Orthorhombic LaCd from first principles

LaCd was built from LaIn (Cmcm; itself a constructed crystal) by replacing In by Cd.

Method
We optimised the atoms and lattice with plane-wave r2SCAN in our DFT code, keeping the symmetry. For comparison we relaxed it with the hybrid HSE06 (our DFT code).

Computing times, on virtual CPUs of a shared AMD EPYC server
Method | k-points | One run
r2SCAN (our DFT code) | 8×8×8 | 52 s on 1 CPU
r2SCAN (VASP) | 8×8×8 | not given
LAK (VASP) | 8×8×8 | not given
HSE06 (our DFT code) | 7×7×7 | 50 s on 4 CPUs
One run is the wall time to compute the 4-atom cell from scratch, at fixed geometry with those k-points, plus any analysis of its bands, orbitals and charges, which differs between methods.

The cell's proportions changed by 47% as it relaxed. The plasma energy is the unscreened one, from the bands' slopes on the Fermi surface, which was sampled on a fine grid of its own, and not on the k-mesh. It is not the plasmon's energy, which is shifted by transitions between bands. Among metals that have been measured, Drude fits to optical data mostly come within 10% of such values for simple and noble metals. They are up to about 40% lower for transition metals and their compounds, and lower still for strongly correlated ones. The mean over directions is a root mean square. The product ρλ of resistivity and mean free path follows from the Fermi surface alone, which was sampled on a fine grid of its own, and not on the k-mesh. It assumes one mean free path λ for all electrons, and gives neither ρ nor λ by itself. The smaller it is, the less resistivity a thin film's or wire's surfaces add. As a guide to real films it is rough: among metals that have been measured, fits to resistivity against thickness match it for some, and are larger for most, at times tenfold. The mean over directions is a harmonic one. HSE06 tends to make a metal's bands too wide and its moments too large, so a GGA is often nearer to measurement.

Structure
The crystal is orthorhombic (Cmcm). Its primitive cell in extended XYZ format, in Å:
4
Lattice="1.8615 -6.4531 0 1.8615 6.4531 0 0 0 5.0339" pbc="T T T"
Cd 1.862 -0.866 1.258
Cd 1.862 0.866 3.775
La 1.862 -4.419 1.258
La 1.862 4.419 3.775

Stability
At 0 K, r2SCAN finds no imaginary vibration at the zone centre, though PBEsol in our DFT code finds an imaginary vibration in a supercell of 108 atoms, which may only come from too few k-points.

Properties
Formation energy (eV/atom): r2SCAN gives −0.324, HSE06 gives −0.331
Volume per atom (Å³): r2SCAN gives 30.23, HSE06 gives 30.79
Drude plasma energy (mean over directions), in eV: r2SCAN gives 3.71
Resistivity times mean free path, ρλ (mean over directions), in 10⁻¹⁶ Ω m²: r2SCAN gives 14.9

It has no band gap in r2SCAN, and the states at the Fermi level are mainly La d. It has none in HSE06 either.